Relaxed structures from a DFT study of interstitial H in amorphous In-Ga-Zn oxide (In:Ga:Zn = 10:1:1)

They can include metastable forms and reference structures, such as a clean host or a free molecule. Learned potentials proposed many of the starting structures, and made any amorphous part.

A periodic cell (Ga6HIn60O105Zn6, charge -1), relaxed in r2SCAN:
178
Lattice="13.3636 0 0 0 13.3636 0 0 0 13.3636" pbc="T T T"
O 0.442 1.858 0.006
In 6.284 9.963 0.098
In 4.262 3.322 0.204
O 3.398 8.128 0.211
In 10.645 3.643 0.302
O 0.935 6.095 0.562
In 8.114 6.529 0.644
O 2.224 13.016 0.833
O 11.11 1.632 0.894
O 4.291 5.5 0.92
O 1.331 9.83 0.937
In 7.638 3.341 1.098
O 12.514 4.18 1.064
O 6.444 8.059 1.111
O 4.455 10.653 1.193
Zn 8.272 12.572 1.189
O 2.551 3.077 1.375
O 10.245 9.806 1.442
In 12.716 9.454 1.531
In 2.675 6.762 1.583
O 7.283 10.983 1.627
O 7.889 1.167 1.73
O 5.667 2.906 1.831
O 4.645 0.097 1.858
In 12.916 2.222 1.96
O 7.167 5.201 1.975
O 10.125 12.782 1.956
O 9.566 3.384 2.241
O 12.264 7.588 2.164
In 2.702 1.153 2.289
In 2.754 10.027 2.402
In 13.063 5.714 2.548
Zn 5.208 4.707 2.605
O 8.755 7.324 2.684
In 9.824 1.315 2.789
Zn 5.489 7.899 2.797
In 8.362 9.412 2.788
In 6.135 1.06 2.871
O 12.581 11.029 2.862
In 5.511 11.278 2.907
O 3.613 8.156 3.01
O 0.791 1.109 3.21
In 10.549 11.17 3.188
O 1.637 6.324 3.344
Zn 10.723 7.482 3.332
O 0.429 3.845 3.429
H 8.677 11.074 3.62
O 11.608 2.17 3.756
O 11.344 5.727 3.832
O 5.564 6.206 3.841
O 6.396 9.389 3.807
O 3.566 11.406 3.78
In 7.69 6.002 3.948
O 1.462 9.386 3.968
O 6.589 12.591 3.984
O 4.077 3.788 4.072
In 10.465 3.945 4.207
O 10.194 9.113 4.187
O 3.403 1.07 4.328
In 2.206 4.553 4.315
In 0.162 10.774 4.641
O 8.441 4.239 4.683
O 9.161 1.165 4.875
O 6.098 1.63 4.852
In 0.108 2.291 4.888
In 2.553 7.883 4.931
Ga 3.013 12.73 4.915
O 10.681 11.717 5.213
Ga 4.475 2.456 5.297
O 1.246 12.364 5.419
O 3.115 5.957 5.739
In 7.64 2.681 5.794
In 5.21 5.726 5.895
O 6.984 6.984 5.9
In 6.288 9.009 5.881
Ga 9.691 13.065 5.927
In 6.259 12.749 5.998
O 1.327 3.704 6.084
O 11.315 3.761 6.172
O 4.133 8.8 6.233
In 10.389 9.695 6.172
O 12.54 9.907 6.181
O 5.794 3.729 6.322
O 0.93 7.368 6.275
O 4.075 12.506 6.411
O 13.306 1.375 6.779
O 8.34 9.14 6.809
O 8.19 12.46 6.804
O 3.65 2.236 6.971
Ga 12.927 8.298 6.971
O 6.047 10.77 7.012
O 11.174 7.631 7.102
In 11.185 2.037 7.261
O 9.037 5.431 7.33
In 1.63 5.651 7.344
In 11.173 5.523 7.418
In 0.643 12.651 7.37
O 10.685 0.086 7.459
O 8.804 2.362 7.488
In 3.895 10.561 7.496
O 6.202 0.826 7.553
In 8.139 7.188 7.848
In 1.602 2.492 7.855
O 5.08 5.717 7.972
O 1.829 10.847 8.104
In 8.057 10.79 8.137
In 4.218 0.479 8.175
O 13.124 5.148 8.201
O 10.329 10.391 8.199
In 4.715 3.668 8.278
O 2.069 0.414 8.461
In 7.963 0.775 8.746
O 2.627 4.258 8.735
O 13.081 8.713 8.748
In 8.654 3.963 8.898
O 2.415 6.948 8.883
O 6.535 7.948 8.942
In 4.547 7.365 9.054
O 11.689 2.283 9.229
O 4.114 12.035 9.241
O 12.991 12.53 9.165
O 3.801 9.32 9.344
In 10.953 12.14 9.315
O 10.644 4.863 9.442
In 1.627 8.877 9.431
In 11.148 8.823 9.502
O 8.919 12.4 9.502
O 6.397 3.448 9.558
O 4.138 1.992 9.701
O 9.217 7.981 9.706
O 0.82 2.532 9.907
O 6.998 10.535 9.917
In 12.59 4.135 10.008
In 2.066 11.999 10.011
Zn 13.076 0.893 10.146
O 8.091 5.577 10.05
O 8.826 2.221 10.18
O 6.722 0.242 10.387
In 2.405 5.548 10.57
In 4.992 10.732 10.622
Ga 10.537 2.042 10.698
O 11.714 7.186 10.83
In 7.404 8.505 10.787
O 4.484 6.108 10.911
O 1.036 10.365 10.913
O 11.014 10.464 10.947
In 2.538 1.967 11.047
In 6.393 4.998 11.024
In 9.867 6.209 10.956
O 11.28 0.374 11.085
In 5.806 1.873 11.063
O 1.388 0.188 11.301
In 7.829 12.001 11.307
O 0.454 5.12 11.419
O 1.685 7.745 11.35
O 11.313 3.378 11.703
O 5.473 8.96 11.745
Zn 12.747 10.715 11.809
O 3.3 11.278 11.841
O 2.791 3.864 11.99
O 6.93 6.67 12.192
In 13.249 7.101 12.231
O 8.205 9.832 12.274
O 4.156 1.319 12.425
O 5.942 11.789 12.369
O 6.107 3.458 12.461
In 2.305 9.513 12.488
O 9.663 7.246 12.805
In 10.185 9.288 12.771
O 9.001 12.768 12.787
In 5.006 7.115 12.861
O 12.374 9.015 12.876
Ga 0.839 0.056 13.097
O 8.837 4.516 13.137
O 12.781 12.221 13.096
In 10.956 13.213 13.193
In 1.032 3.984 13.275
In 4.162 12.616 13.333

A periodic cell (Ga6HIn60O105Zn6, charge -1), relaxed in HSE06:
178
Lattice="13.3636 0 0 0 13.3636 0 0 0 13.3636" pbc="T T T"
O 0.432 1.868 0.006
In 6.297 9.966 0.097
In 4.268 3.311 0.191
O 3.385 8.117 0.205
In 10.652 3.626 0.305
O 0.929 6.085 0.545
In 8.099 6.511 0.644
O 2.23 13.033 0.802
O 11.112 1.628 0.896
O 4.281 5.502 0.922
O 1.346 9.838 0.949
O 12.515 4.171 1.062
O 6.437 8.059 1.106
In 7.674 3.332 1.19
O 4.47 10.655 1.197
Zn 8.297 12.564 1.202
O 2.565 3.054 1.339
In 12.746 9.436 1.544
O 10.215 9.787 1.455
In 2.668 6.75 1.571
O 7.281 10.978 1.631
O 4.639 0.131 1.826
O 7.895 1.153 1.773
O 5.688 2.907 1.816
In 12.913 2.225 1.958
O 7.176 5.204 2
O 10.146 12.779 1.973
O 12.287 7.589 2.188
In 2.707 1.15 2.27
O 9.588 3.35 2.282
In 2.776 10.011 2.402
In 13.061 5.702 2.544
Zn 5.199 4.703 2.601
O 8.739 7.325 2.694
In 9.841 1.296 2.814
Zn 5.487 7.889 2.796
In 8.369 9.406 2.788
In 6.121 1.052 2.869
O 12.573 10.985 2.882
In 5.524 11.254 2.91
O 3.607 8.14 3.003
O 0.8 1.114 3.184
In 10.55 11.155 3.193
O 1.631 6.313 3.322
Zn 10.723 7.481 3.33
O 0.441 3.841 3.425
H 8.671 11.067 3.609
O 11.629 2.172 3.771
O 11.342 5.709 3.801
O 6.399 9.384 3.808
O 3.573 11.409 3.753
O 5.573 6.196 3.853
In 7.686 6.01 3.957
O 1.486 9.393 3.973
O 6.522 12.598 4.004
O 4.045 3.781 4.054
In 10.476 3.941 4.22
O 10.183 9.108 4.203
O 3.404 1.054 4.315
In 2.196 4.567 4.322
In 0.177 10.758 4.644
O 8.458 4.271 4.701
O 6.105 1.674 4.827
O 9.166 1.169 4.875
In 0.143 2.27 4.864
In 2.554 7.889 4.931
Ga 3.024 12.716 4.905
O 10.66 11.716 5.212
Ga 4.47 2.46 5.277
O 1.257 12.339 5.425
O 3.104 5.968 5.73
In 7.634 2.709 5.777
In 5.2 5.743 5.899
O 6.962 7.005 5.912
In 6.275 9.017 5.872
Ga 9.675 13.068 5.923
In 6.251 12.715 6.017
O 1.331 3.694 6.074
O 11.265 3.776 6.201
O 4.124 8.828 6.208
In 10.39 9.705 6.173
O 12.537 9.898 6.165
O 5.779 3.752 6.308
O 0.95 7.39 6.297
O 4.068 12.484 6.412
O 13.316 1.375 6.754
O 8.334 9.149 6.824
O 8.183 12.417 6.774
O 3.662 2.231 6.959
Ga 12.926 8.301 6.977
O 6.036 10.749 7.024
O 11.187 7.622 7.087
In 11.217 2.04 7.252
O 9.031 5.471 7.379
In 11.168 5.534 7.434
In 1.634 5.667 7.352
In 0.672 12.647 7.372
O 10.638 0.126 7.458
O 8.743 2.387 7.484
In 3.889 10.552 7.505
O 6.197 0.772 7.564
In 1.616 2.493 7.836
In 8.136 7.226 7.844
O 5.021 5.731 7.958
In 8.056 10.798 8.14
O 1.839 10.858 8.128
In 4.212 0.47 8.164
O 13.13 5.154 8.188
O 10.329 10.395 8.199
In 4.713 3.675 8.256
O 2.075 0.417 8.45
O 2.629 4.256 8.714
In 7.961 0.801 8.751
O 13.077 8.726 8.751
In 8.66 3.978 8.899
O 2.401 6.943 8.918
O 6.541 7.884 9.001
In 4.54 7.354 9.086
O 12.955 12.551 9.115
O 11.704 2.303 9.216
O 3.801 9.308 9.339
O 4.122 12.032 9.252
In 10.936 12.152 9.299
O 10.67 4.879 9.444
O 6.371 3.474 9.544
In 11.149 8.848 9.516
In 1.615 8.877 9.454
O 8.907 12.411 9.488
O 4.131 1.986 9.677
O 9.225 7.981 9.706
O 0.833 2.532 9.88
O 7.008 10.533 9.921
In 12.607 4.141 9.992
In 2.093 11.994 10.025
Zn 13.079 0.893 10.119
O 8.851 2.239 10.149
O 8.127 5.52 10.133
O 6.759 0.287 10.414
In 2.412 5.51 10.555
In 5.001 10.717 10.622
Ga 10.552 2.066 10.682
In 7.414 8.503 10.804
O 4.467 6.107 10.92
In 9.888 6.23 10.939
O 11.714 7.223 10.855
O 1.04 10.388 10.92
O 11.016 10.464 10.949
In 5.781 1.89 11.041
In 2.542 1.962 11.024
In 6.383 5.001 11.027
O 11.272 0.394 11.073
O 1.391 0.191 11.281
In 7.825 12.02 11.302
O 0.465 5.129 11.398
O 1.67 7.787 11.365
O 11.312 3.394 11.701
O 5.486 8.962 11.753
Zn 12.742 10.719 11.821
O 3.316 11.263 11.844
O 2.773 3.846 11.977
O 6.908 6.658 12.208
In 13.262 7.106 12.222
O 8.214 9.812 12.278
O 4.149 1.308 12.393
O 6.052 3.464 12.418
O 5.946 11.781 12.358
In 2.303 9.524 12.5
O 9.644 7.227 12.804
In 10.182 9.264 12.796
O 9.018 12.727 12.79
In 5 7.123 12.868
O 12.366 9.019 12.902
Ga 0.84 0.075 13.081
O 12.775 12.253 13.081
O 8.832 4.471 13.212
In 10.955 13.23 13.177
In 1.034 3.978 13.268
In 4.168 12.619 13.323

A periodic cell (Ga6HIn60O105Zn6, charge -1), relaxed in r2SCAN:
178
Lattice="13.3636 0 0 0 13.3636 0 0 0 13.3636" pbc="T T T"
In 4.24 12.6 0.018
In 6.386 9.977 0.082
O 0.479 1.858 0.161
In 4.217 3.375 0.172
In 10.619 3.679 0.237
O 3.401 8.116 0.174
O 0.893 6.17 0.57
In 8.188 6.487 0.617
O 11.063 1.679 0.888
O 4.285 5.536 0.879
O 1.45 9.925 0.944
In 7.576 3.391 0.988
O 2.362 13.177 0.958
O 12.458 4.262 1.054
Zn 8.174 12.713 1.094
O 6.726 8.188 1.241
O 4.557 10.556 1.175
O 2.499 3.268 1.391
O 10.184 9.85 1.357
In 2.671 6.776 1.573
In 12.886 9.475 1.595
O 7.841 1.287 1.658
O 7.483 10.997 1.678
O 5.583 2.937 1.802
O 5.308 13.096 1.762
O 7.096 5.221 1.899
O 10.037 12.853 1.947
In 12.8 2.326 2.017
O 9.528 3.529 2.166
O 12.259 7.717 2.345
In 2.445 1.414 2.369
In 2.865 10.052 2.447
In 8.359 9.188 2.515
Zn 5.16 4.743 2.59
In 12.99 5.816 2.602
In 9.73 1.442 2.718
O 8.944 7.155 2.661
Zn 5.523 7.943 2.809
In 6.1 1.198 2.859
O 12.575 11.021 2.918
In 5.697 11.276 2.857
O 3.646 8.14 2.996
In 10.541 11.192 3.022
O 1.626 6.381 3.334
O 0.645 1.286 3.355
O 0.319 3.971 3.458
O 11.46 2.271 3.725
Zn 10.857 7.735 3.697
O 5.567 6.209 3.834
O 6.515 9.395 3.79
O 3.829 11.351 3.794
In 7.693 6.036 3.882
O 3.956 3.7 3.961
O 11.351 5.86 4.045
O 9.832 9.389 4.044
O 1.539 9.473 4.02
O 3.538 0.974 4.104
In 10.389 4.069 4.2
O 6.935 12.405 4.186
In 2.161 4.608 4.311
H 7.87 12.112 4.266
O 8.844 1.339 4.677
O 8.375 4.288 4.672
In 0.086 10.699 4.791
Ga 3.103 12.673 4.837
O 6.014 1.505 4.884
In 2.552 7.893 4.939
O 9.72 11.876 4.862
In 13.213 2.541 5.008
Ga 4.402 2.448 5.251
O 1.424 12.283 5.346
O 12.105 9.027 5.368
O 3.152 5.971 5.714
Ga 9.636 0.069 5.834
In 7.55 2.744 5.776
In 5.252 5.812 5.914
O 7.051 7.03 5.871
In 6.404 9.078 5.871
O 11.354 3.599 6.137
O 1.306 3.766 6.084
In 10.457 10.191 6.06
In 6.275 12.846 6.142
O 5.688 3.736 6.218
O 4.228 8.794 6.245
O 12.246 11.609 6.228
O 0.907 7.283 6.254
O 4.144 12.532 6.375
O 13.288 1.39 6.783
Ga 12.74 8.082 6.802
O 8.446 9.248 6.773
O 3.56 2.221 6.911
O 6.138 10.839 7.021
O 8.255 12.765 6.99
In 11.097 1.714 7.168
In 0.472 12.587 7.21
O 9.029 5.37 7.346
In 1.633 5.623 7.339
O 11.122 7.385 7.441
O 8.66 2.394 7.495
In 11.178 5.297 7.451
In 3.93 10.568 7.479
O 6.083 0.942 7.64
In 1.517 2.47 7.843
In 8.309 7.257 7.762
O 5.075 5.682 7.97
O 1.863 10.796 8.065
In 8.134 10.874 8.128
In 4.096 0.477 8.151
In 4.68 3.631 8.244
O 13.153 4.998 8.227
O 10.361 10.443 8.209
O 1.966 0.356 8.415
O 13.086 8.894 8.448
O 2.61 4.223 8.736
In 7.897 0.814 8.768
O 2.427 6.957 8.836
In 8.617 3.954 8.923
O 6.602 7.934 8.858
In 4.586 7.386 8.987
O 11.596 2.137 9.133
O 4.085 12.04 9.232
O 12.973 12.526 9.178
In 11.205 8.714 9.338
In 1.602 8.902 9.302
O 3.848 9.32 9.338
O 10.639 4.775 9.506
O 9.035 12.472 9.531
O 6.34 3.45 9.573
In 11.031 11.965 9.6
O 4.082 1.97 9.703
O 9.242 7.994 9.698
O 0.776 2.487 9.926
O 7.025 10.581 9.884
In 1.992 12.024 9.925
In 12.584 4.041 10.03
Zn 13.067 0.855 10.144
O 8.1 5.58 10.077
O 8.795 2.213 10.215
O 6.708 0.23 10.408
In 2.391 5.562 10.527
In 4.997 10.765 10.617
Ga 10.515 1.959 10.663
In 7.415 8.534 10.713
O 11.761 7.218 10.787
O 4.482 6.11 10.864
In 9.897 6.225 10.911
O 1.056 10.363 10.877
In 6.404 5.007 11.028
O 11.127 10.342 10.984
O 11.309 0.323 11.14
In 5.768 1.869 11.053
In 2.514 1.963 11.07
O 1.695 7.766 11.28
In 7.864 12.015 11.288
O 1.404 0.179 11.368
O 0.441 5.12 11.416
O 11.379 3.233 11.693
O 5.517 8.977 11.738
Zn 12.84 10.691 11.914
O 3.325 11.319 11.874
O 2.755 3.872 11.981
O 6.905 6.682 12.237
In 13.28 7.122 12.197
O 8.259 9.824 12.222
In 2.352 9.529 12.446
O 6.003 11.775 12.363
O 4.164 1.34 12.472
O 6.1 3.466 12.466
In 10.251 9.246 12.725
In 4.957 7.112 12.755
O 9.734 7.216 12.779
O 9.027 12.823 12.752
O 8.822 4.53 13.022
O 12.454 9.002 12.959
Ga 0.913 0.073 13.184
O 12.841 12.233 13.177
In 10.984 13.225 13.245
In 0.983 4.045 13.291

A periodic cell (Ga6HIn60O105Zn6, charge -1), relaxed in HSE06:
178
Lattice="13.3636 0 0 0 13.3636 0 0 0 13.3636" pbc="T T T"
In 4.247 12.6 0.011
In 6.394 9.979 0.083
O 0.466 1.868 0.151
In 4.223 3.357 0.162
In 10.626 3.665 0.243
O 3.395 8.107 0.17
O 0.898 6.158 0.552
In 8.165 6.487 0.619
O 11.066 1.675 0.889
O 4.269 5.529 0.876
O 2.365 13.197 0.931
In 7.593 3.388 1.024
O 1.47 9.921 0.962
O 12.464 4.25 1.052
Zn 8.205 12.703 1.095
O 4.57 10.55 1.184
O 6.745 8.205 1.253
O 2.513 3.228 1.361
O 10.126 9.837 1.365
In 2.668 6.769 1.564
In 12.927 9.45 1.612
O 7.846 1.278 1.672
O 7.469 11.006 1.687
O 5.596 2.938 1.795
O 5.287 13.106 1.764
O 7.107 5.217 1.915
In 12.799 2.324 2.011
O 10.059 12.85 1.953
O 9.534 3.496 2.186
O 12.273 7.701 2.329
In 2.44 1.4 2.363
In 8.339 9.198 2.532
In 2.883 10.043 2.457
Zn 5.152 4.745 2.579
In 12.994 5.801 2.595
In 9.741 1.428 2.726
O 8.914 7.161 2.681
In 6.1 1.201 2.842
Zn 5.519 7.949 2.813
In 5.692 11.29 2.849
O 12.565 10.985 2.917
O 3.637 8.13 2.993
In 10.541 11.176 3.014
O 0.644 1.295 3.336
O 1.621 6.374 3.313
O 0.338 3.971 3.459
Zn 10.797 7.694 3.599
O 11.473 2.274 3.729
O 5.576 6.206 3.836
O 6.506 9.406 3.797
O 3.825 11.372 3.77
In 7.683 6.024 3.89
O 3.941 3.713 3.965
O 11.335 5.832 3.977
O 9.844 9.383 4.044
O 1.547 9.487 4.025
O 3.515 0.978 4.107
In 10.391 4.054 4.205
O 6.915 12.394 4.209
In 2.16 4.629 4.321
H 7.848 12.112 4.276
O 8.851 1.34 4.674
O 8.39 4.305 4.694
In 0.09 10.716 4.789
Ga 3.107 12.672 4.84
O 6.012 1.524 4.857
In 2.548 7.911 4.944
O 9.737 11.876 4.861
In 13.231 2.549 4.99
Ga 4.399 2.452 5.239
O 12.141 9.079 5.423
O 1.435 12.275 5.358
O 3.147 5.995 5.704
Ga 9.635 0.072 5.834
In 7.544 2.746 5.753
In 5.24 5.812 5.907
O 7.021 7.042 5.882
In 6.39 9.087 5.866
O 11.344 3.623 6.146
O 1.312 3.779 6.083
In 10.477 10.208 6.056
O 5.684 3.742 6.209
O 4.218 8.833 6.219
O 12.252 11.655 6.207
In 6.273 12.822 6.16
O 0.927 7.302 6.276
O 4.147 12.517 6.376
O 13.299 1.416 6.763
Ga 12.765 8.104 6.83
O 8.427 9.247 6.789
O 3.569 2.22 6.907
O 6.136 10.829 7.031
O 8.257 12.761 6.989
In 11.117 1.73 7.154
In 0.457 12.613 7.196
In 1.634 5.636 7.346
O 9.035 5.409 7.389
O 8.602 2.416 7.489
In 11.184 5.309 7.471
O 11.161 7.383 7.453
In 3.924 10.559 7.49
O 6.073 0.898 7.649
In 1.529 2.477 7.829
In 8.284 7.277 7.762
O 5.027 5.688 7.949
In 4.086 0.465 8.142
O 1.875 10.778 8.089
In 8.138 10.877 8.128
In 4.68 3.634 8.23
O 13.162 5.003 8.229
O 10.365 10.439 8.2
O 1.959 0.35 8.393
O 13.096 8.884 8.492
O 2.614 4.219 8.72
In 7.901 0.817 8.757
In 8.627 3.962 8.919
O 2.416 6.947 8.872
O 6.601 7.873 8.917
In 4.581 7.363 9.017
O 11.611 2.155 9.117
O 4.078 12.036 9.244
O 12.945 12.536 9.151
In 11.204 8.71 9.341
In 1.609 8.906 9.335
O 3.865 9.302 9.335
O 10.66 4.786 9.511
O 9.033 12.462 9.524
O 6.305 3.467 9.578
In 11.024 11.954 9.601
O 4.072 1.954 9.687
O 9.241 7.985 9.694
O 0.789 2.488 9.906
O 7.027 10.583 9.881
In 1.989 12.025 9.907
In 12.596 4.042 10.024
Zn 13.065 0.859 10.118
O 8.124 5.52 10.147
O 8.818 2.218 10.173
O 6.745 0.265 10.422
In 2.392 5.519 10.51
Ga 10.529 1.977 10.643
In 4.997 10.752 10.62
In 7.424 8.551 10.719
O 11.75 7.239 10.822
O 4.466 6.091 10.868
In 9.905 6.238 10.904
O 1.068 10.396 10.893
In 5.75 1.874 11.034
In 6.403 4.993 11.049
O 11.125 10.335 10.983
O 11.301 0.337 11.125
In 2.518 1.955 11.054
O 1.415 0.182 11.349
O 1.684 7.813 11.299
In 7.859 12.027 11.281
O 0.458 5.125 11.403
O 11.374 3.245 11.69
O 5.533 8.974 11.746
Zn 12.835 10.686 11.921
O 3.351 11.301 11.893
O 2.747 3.849 11.975
In 13.293 7.13 12.192
O 8.262 9.818 12.219
O 6.867 6.652 12.268
O 6.01 11.768 12.357
O 4.167 1.332 12.45
O 6.086 3.449 12.457
In 2.354 9.544 12.462
In 4.931 7.11 12.734
In 10.244 9.236 12.743
O 9.049 12.782 12.747
O 9.695 7.217 12.772
O 12.447 9.009 12.985
O 8.827 4.51 13.078
Ga 0.914 0.09 13.165
O 12.837 12.263 13.158
In 10.988 13.243 13.225
In 0.99 4.037 13.287

A periodic cell (Ga6In60O105Zn6), relaxed in r2SCAN:
177
Lattice="13.3636 0 0 0 13.3636 0 0 0 13.3636" pbc="T T T"
O 0.518 1.854 0.103
In 6.402 9.977 0.126
In 4.268 12.575 0.065
In 4.251 3.345 0.191
In 10.651 3.671 0.221
O 3.446 8.095 0.213
O 0.93 6.154 0.597
In 8.211 6.484 0.651
O 11.112 1.662 0.864
O 4.316 5.504 0.893
In 7.6 3.38 0.977
O 12.488 4.247 1.047
O 1.54 9.923 0.978
O 2.381 13.156 0.965
Zn 8.225 12.678 1.099
O 6.746 8.174 1.265
O 4.619 10.57 1.256
O 2.535 3.225 1.414
O 10.133 9.812 1.368
In 2.714 6.746 1.603
In 13.013 9.418 1.617
O 7.891 1.263 1.658
O 7.493 11.005 1.717
O 5.625 2.917 1.817
O 7.125 5.198 1.914
O 10.081 12.824 1.943
O 5.236 13.13 1.856
In 12.859 2.308 1.974
O 9.564 3.519 2.137
O 12.294 7.698 2.346
In 2.526 1.365 2.386
In 2.944 10.04 2.503
Zn 5.194 4.721 2.604
In 13.033 5.798 2.61
In 8.357 9.173 2.565
In 9.809 1.437 2.669
O 8.954 7.138 2.698
Zn 5.544 7.933 2.83
In 6.178 1.189 2.887
O 12.639 10.967 2.913
O 3.67 8.104 3.034
In 10.607 11.126 2.975
In 5.772 11.334 2.953
O 0.675 1.221 3.294
O 1.663 6.334 3.363
O 0.353 3.923 3.457
O 11.495 2.278 3.697
Zn 10.934 7.765 3.752
O 6.511 9.39 3.828
In 7.706 6.017 3.912
O 5.583 6.189 3.856
O 3.877 11.344 3.882
O 4.004 3.7 4.01
O 11.405 5.871 4.039
In 10.429 4.1 4.114
O 1.584 9.444 4.051
O 9.829 9.39 4.076
O 3.515 0.977 4.193
In 2.17 4.54 4.336
O 7.033 12.461 4.296
O 8.922 1.325 4.653
O 8.422 4.255 4.656
In 0.106 10.646 4.802
O 6.054 1.529 4.902
In 13.254 2.402 4.944
O 10.143 11.906 4.87
Ga 3.062 12.661 4.868
In 2.557 7.829 4.96
Ga 8.708 12.924 5.102
Ga 4.443 2.437 5.287
O 12.096 8.925 5.321
O 1.363 12.31 5.333
In 7.61 2.727 5.772
O 3.132 5.887 5.757
In 5.251 5.768 5.928
O 7.052 6.987 5.905
In 6.382 9.027 5.897
O 1.272 3.613 6.094
O 11.312 3.697 6.081
In 10.502 10.149 6.09
In 6.116 12.746 6.176
O 5.77 3.717 6.275
O 0.898 7.229 6.266
O 4.208 8.711 6.299
O 12.357 11.353 6.393
O 4.038 12.504 6.454
O 12.962 1.273 6.712
Ga 12.742 8.058 6.804
O 8.426 9.212 6.783
O 3.6 2.233 6.949
O 8.21 12.649 6.893
O 6.062 10.771 7.064
In 11.013 1.982 7.17
In 0.457 12.53 7.243
O 8.868 2.239 7.433
O 8.991 5.301 7.373
In 1.628 5.596 7.373
O 11.097 7.386 7.442
In 11.159 5.323 7.467
In 3.895 10.512 7.52
O 6.088 0.886 7.644
In 8.28 7.21 7.797
In 1.498 2.468 7.875
O 5.069 5.67 7.986
O 1.849 10.776 8.104
In 8.125 10.815 8.133
In 4.067 0.482 8.192
O 13.139 4.922 8.215
O 10.35 10.386 8.238
O 1.905 0.394 8.346
In 4.685 3.628 8.273
O 13.087 8.818 8.472
In 7.895 0.731 8.738
O 2.597 4.208 8.761
In 8.613 3.905 8.944
O 2.425 6.938 8.858
O 6.598 7.918 8.893
In 4.582 7.378 8.995
O 11.562 2.038 9.131
O 12.994 12.471 9.232
In 1.594 8.867 9.342
O 4.046 12.053 9.28
In 11.202 8.667 9.363
O 3.84 9.308 9.382
O 10.64 4.733 9.502
O 9.043 12.44 9.488
O 6.375 3.414 9.56
In 11.043 11.904 9.618
O 4.076 1.966 9.733
O 9.237 7.951 9.721
O 0.75 2.462 9.94
O 7.022 10.571 9.897
In 1.976 11.987 9.959
In 12.582 4.028 10.06
O 8.106 5.543 10.086
Zn 13.064 0.816 10.164
O 8.783 2.157 10.169
O 6.716 0.192 10.402
In 2.407 5.562 10.562
In 5.001 10.769 10.649
Ga 10.494 1.898 10.669
In 7.417 8.521 10.747
O 11.764 7.157 10.803
O 4.503 6.096 10.879
In 9.886 6.186 10.946
O 1.076 10.316 10.916
In 6.41 4.989 11.036
O 11.143 10.297 11.008
O 11.303 0.275 11.142
In 5.782 1.831 11.063
In 2.511 1.958 11.111
O 1.714 7.723 11.316
In 7.88 11.988 11.296
O 1.425 0.158 11.362
O 0.45 5.095 11.438
O 11.363 3.185 11.672
O 5.531 8.978 11.775
Zn 12.858 10.655 11.942
O 3.343 11.295 11.921
O 2.782 3.865 11.998
O 6.935 6.665 12.249
In 13.285 7.095 12.223
O 8.274 9.823 12.235
O 6.024 11.776 12.397
O 4.182 1.323 12.489
O 6.126 3.437 12.462
In 2.396 9.493 12.471
O 9.047 12.821 12.743
In 4.993 7.096 12.778
O 9.753 7.195 12.803
In 10.264 9.22 12.753
O 8.851 4.52 13.009
O 12.483 8.977 12.991
Ga 0.943 0.053 13.187
O 12.871 12.216 13.177
In 11.011 13.193 13.246
In 1.03 4.041 13.311
